Relaxed surfaces of Mo19N27 (P31m)

Miller indices refer to the conventional cell with roughly a = 4.9 Å, c = 21.7 Å. A slab's termination, or an adsorbate's site, needn't be the most stable one. Unless it was free, the lattice is the bulk crystal's, which may come from another functional.

A (0001) slab (Mo19N27), relaxed in RPBE with the first 23 atoms held:
46
Lattice="4.9963 0 0 -2.4981 4.3269 0 0 0 34.9965" pbc="T T F"
N 3.332 0 6.181
N 0.832 1.441 6.181
N -1.666 2.886 6.181
Mo 1.666 0 7.268
Mo -0.833 1.443 7.268
Mo 1.665 2.884 7.268
N 3.334 0 8.583
N 0.831 1.44 8.583
N -1.667 2.887 8.583
N 3.33 0 9.962
N 0.833 1.443 9.962
N -1.665 2.884 9.962
Mo 2.498 1.442 11.219
Mo 0 2.885 11.219
Mo 0 0 11.272
N 3.33 0 12.549
N 0.833 1.443 12.549
N -1.665 2.884 12.549
Mo 2.498 1.442 14.001
Mo 0 2.885 14.001
N 1.67 0 15.458
N -0.835 1.446 15.458
N 1.663 2.881 15.458
Mo 0 0 16.782
Mo 2.498 1.442 16.781
Mo 0 2.885 16.781
N 1.672 0 18.106
N -0.836 1.448 18.106
N 1.662 2.879 18.106
Mo 2.498 1.442 19.565
Mo 0 2.885 19.565
N 3.333 0 21.013
N 0.832 1.44 21.013
N -1.667 2.887 21.013
Mo 0 0 22.281
Mo 2.498 1.442 22.35
Mo 0 2.885 22.35
N 3.33 0 23.708
N 0.833 1.443 23.708
N -1.665 2.884 23.708
Mo 0 0 25.195
Mo 2.498 1.442 25.245
Mo 0 2.885 25.245
N 3.332 0 26.347
N 0.832 1.441 26.347
N -1.666 2.885 26.347

A (0001) slab with F added as an adsorbate (FMo57N81), relaxed in RPBE with the first 69 atoms held:
139
Lattice="0 8.6538 0 -7.4944 4.3269 0 0 0 34.9965" pbc="T T F"
N -1.666 2.886 6.181
N -4.162 4.327 6.181
N -6.662 5.768 6.181
N -1.666 5.768 6.181
N -4.164 7.212 6.181
N -6.661 8.654 6.181
N -1.664 8.654 6.181
N -4.164 10.095 6.181
N -6.662 11.539 6.181
Mo -0.833 1.443 7.268
Mo -3.331 2.884 7.268
Mo -5.828 4.327 7.268
Mo -0.832 4.327 7.268
Mo -3.331 5.77 7.268
Mo -5.829 7.211 7.268
Mo -0.833 7.211 7.268
Mo -3.33 8.654 7.268
Mo -5.829 10.097 7.268
N -1.667 2.887 8.583
N -4.161 4.327 8.583
N -6.663 5.767 8.583
N -1.667 5.767 8.583
N -4.165 7.214 8.583
N -6.659 8.654 8.583
N -1.663 8.654 8.583
N -4.165 10.094 8.583
N -6.663 11.541 8.583
N -1.665 2.884 9.962
N -4.165 4.327 9.962
N -6.661 5.77 9.962
N -1.665 5.77 9.962
N -4.163 7.211 9.962
N -6.663 8.654 9.962
N -1.667 8.654 9.962
N -4.163 10.097 9.962
N -6.661 11.537 9.962
Mo -2.498 1.442 11.219
Mo -4.996 2.885 11.219
Mo 0 2.885 11.219
Mo -4.996 5.769 11.219
Mo 0 5.769 11.219
Mo -2.498 7.211 11.219
Mo 0 0 11.272
Mo -2.498 4.327 11.272
Mo -4.996 8.654 11.272
N -1.665 2.884 12.549
N -4.164 4.327 12.549
N -6.661 5.77 12.549
N -1.665 5.77 12.549
N -4.163 7.211 12.549
N -6.662 8.654 12.549
N -1.666 8.654 12.549
N -4.163 10.096 12.549
N -6.661 11.538 12.549
Mo -2.498 1.442 14.001
Mo -4.996 2.885 14.001
Mo 0 2.885 14.001
Mo -4.996 5.769 14.001
Mo 0 5.769 14.001
Mo -2.498 7.211 14.001
N -0.835 1.446 15.458
N -3.333 2.881 15.458
N -5.824 4.327 15.458
N -0.828 4.327 15.458
N -3.333 5.773 15.458
N -5.831 7.208 15.458
N -0.835 7.208 15.458
N -3.326 8.654 15.458
N -5.831 10.1 15.458
Mo -2.498 1.442 16.783
Mo -4.996 2.885 16.782
Mo 0 2.884 16.781
Mo -7.494 4.327 16.782
Mo -2.498 4.327 16.781
Mo -4.996 5.769 16.782
Mo 0 5.769 16.781
Mo -2.498 7.212 16.783
Mo -4.996 8.654 16.782
N -0.835 1.449 18.106
N -3.334 2.879 18.107
N -5.821 4.327 18.106
N -0.825 4.327 18.105
N -3.334 5.775 18.107
N -5.832 7.204 18.106
N -0.835 7.205 18.106
N -3.323 8.654 18.107
N -5.832 10.103 18.106
Mo -2.5 1.444 19.57
Mo -4.995 2.887 19.566
Mo -4.995 5.767 19.566
Mo -7.494 7.209 19.561
Mo -2.5 7.21 19.57
Mo -7.494 10.098 19.561
N -1.671 2.887 21.013
N -4.161 4.327 21.023
N -6.662 5.764 21.011
N -1.671 5.767 21.013
N -4.161 7.212 21.017
N -6.654 8.654 21.005
N -1.667 8.654 21.019
N -4.161 10.096 21.017
N -6.662 11.544 21.011
Mo -2.496 4.327 22.283
Mo -7.493 7.213 22.338
Mo -4.994 8.654 22.276
Mo -0.003 8.654 22.281
Mo -7.493 10.094 22.338
Mo -2.495 1.442 22.363
Mo -4.997 2.885 22.353
Mo -4.997 5.769 22.353
Mo -2.495 7.212 22.363
N -1.652 2.888 23.709
N -6.666 5.777 23.706
N -1.652 5.765 23.709
N -4.169 7.216 23.714
N -6.661 8.654 23.693
N -1.657 8.654 23.711
N -4.169 10.091 23.714
N -6.666 11.53 23.706
N -4.17 4.327 23.769
Mo -7.484 4.327 25.225
Mo -2.485 4.327 25.169
Mo -5.016 5.787 25.193
Mo -7.49 7.215 25.204
Mo -5.012 8.654 25.188
Mo -7.49 10.092 25.204
Mo -5.016 11.521 25.193
Mo -2.504 1.456 25.317
Mo -2.504 7.198 25.317
N -1.673 2.881 26.345
N -6.689 5.768 26.334
N -1.673 5.772 26.345
N -6.674 8.654 26.324
N -6.689 11.54 26.334
N -4.177 4.327 26.445
N -4.167 7.222 26.352
N -1.684 8.654 26.376
N -4.167 10.086 26.352
F -4.161 4.327 27.832

A (0001) slab with F added as an adsorbate (FMo57N81), relaxed in RPBE with the first 69 atoms held:
139
Lattice="0 8.6538 0 -7.4944 4.3269 0 0 0 34.9965" pbc="T T F"
N -1.666 2.885 6.149
N -4.163 4.327 6.149
N -6.662 5.768 6.149
N -1.666 5.768 6.149
N -4.164 7.212 6.149
N -6.661 8.654 6.149
N -1.664 8.654 6.149
N -4.164 10.095 6.149
N -6.662 11.539 6.149
Mo 0 0 7.301
Mo -2.498 1.442 7.251
Mo -4.996 2.885 7.251
Mo 0 2.885 7.251
Mo -2.498 4.327 7.301
Mo -4.996 5.769 7.251
Mo 0 5.769 7.251
Mo -2.498 7.211 7.251
Mo -4.996 8.654 7.301
N -1.665 2.884 8.787
N -4.164 4.327 8.787
N -6.662 5.769 8.787
N -1.665 5.769 8.787
N -4.163 7.211 8.787
N -6.662 8.654 8.787
N -1.666 8.654 8.787
N -4.163 10.096 8.787
N -6.662 11.538 8.787
Mo -2.498 1.442 10.146
Mo -4.996 2.885 10.146
Mo 0 2.885 10.146
Mo -4.996 5.769 10.146
Mo 0 5.769 10.146
Mo -2.498 7.211 10.146
Mo 0 0 10.218
Mo -2.498 4.327 10.218
Mo -4.996 8.654 10.218
N -1.667 2.887 11.469
N -4.161 4.327 11.469
N -6.663 5.767 11.469
N -1.667 5.767 11.469
N -4.165 7.214 11.469
N -6.659 8.654 11.469
N -1.663 8.654 11.469
N -4.165 10.094 11.469
N -6.663 11.541 11.469
Mo -2.498 1.442 12.933
Mo -4.996 2.885 12.933
Mo 0 2.885 12.933
Mo -4.996 5.769 12.933
Mo 0 5.769 12.933
Mo -2.498 7.211 12.933
N -0.838 1.451 14.386
N -3.336 2.876 14.386
N -5.819 4.327 14.386
N -0.823 4.327 14.386
N -3.336 5.778 14.386
N -5.834 7.203 14.386
N -0.838 7.203 14.386
N -3.321 8.654 14.386
N -5.834 10.105 14.386
Mo 0 0 15.715
Mo -2.498 1.442 15.714
Mo -4.996 2.885 15.714
Mo 0 2.885 15.714
Mo -2.498 4.327 15.715
Mo -4.996 5.769 15.714
Mo 0 5.769 15.714
Mo -2.498 7.211 15.714
Mo -4.996 8.654 15.715
N -0.834 1.444 17.036
N -3.332 2.882 17.036
N -5.827 4.327 17.036
N -0.83 4.327 17.036
N -3.332 5.771 17.036
N -5.83 7.209 17.036
N -0.834 7.21 17.036
N -3.328 8.654 17.036
N -5.83 10.098 17.036
Mo -2.497 1.443 18.499
Mo -4.997 2.885 18.5
Mo -0.001 2.884 18.499
Mo -4.997 5.768 18.498
Mo 0 5.77 18.5
Mo -2.497 7.212 18.498
N -1.664 2.882 19.932
N -4.167 4.325 19.932
N -6.662 5.77 19.932
N -1.663 5.771 19.932
N -4.162 7.21 19.929
N -6.666 8.655 19.932
N -1.667 8.654 19.932
N -4.162 10.1 19.932
N -6.66 11.536 19.935
Mo -2.497 4.326 21.207
Mo -4.996 8.654 21.204
Mo -7.493 12.979 21.212
Mo -2.497 1.444 21.271
Mo -0.002 2.884 21.271
Mo -4.997 5.769 21.268
Mo -2.498 7.212 21.268
Mo -7.493 10.098 21.275
Mo -4.998 11.538 21.275
N -1.665 2.884 22.54
N -4.162 4.328 22.527
N -6.662 5.773 22.527
N -1.667 5.768 22.527
N -4.163 7.211 22.52
N -6.663 8.651 22.527
N -1.668 8.656 22.527
N -4.16 10.096 22.527
N -6.661 11.537 22.543
N -1.667 2.888 23.92
N -4.156 4.328 23.902
N -6.665 5.77 23.903
N -1.671 5.763 23.902
N -4.165 7.215 23.896
N -6.659 8.65 23.902
N -1.665 8.657 23.903
N -4.161 10.092 23.902
N -6.664 11.542 23.936
Mo -0.826 1.431 25.24
Mo -3.344 2.884 25.239
Mo -5.819 4.342 25.197
Mo -0.826 4.338 25.239
Mo -3.336 5.778 25.213
Mo -5.821 7.211 25.213
Mo -0.851 7.211 25.197
Mo -3.334 8.647 25.213
Mo -5.82 10.081 25.197
N -1.666 2.885 26.308
N -4.157 4.323 26.309
N -6.667 5.769 26.309
N -1.665 5.762 26.309
N -4.164 7.212 26.304
N -6.666 8.652 26.309
N -1.663 8.658 26.309
N -4.16 10.099 26.309
N -6.662 11.54 26.429
F -6.662 11.539 27.829
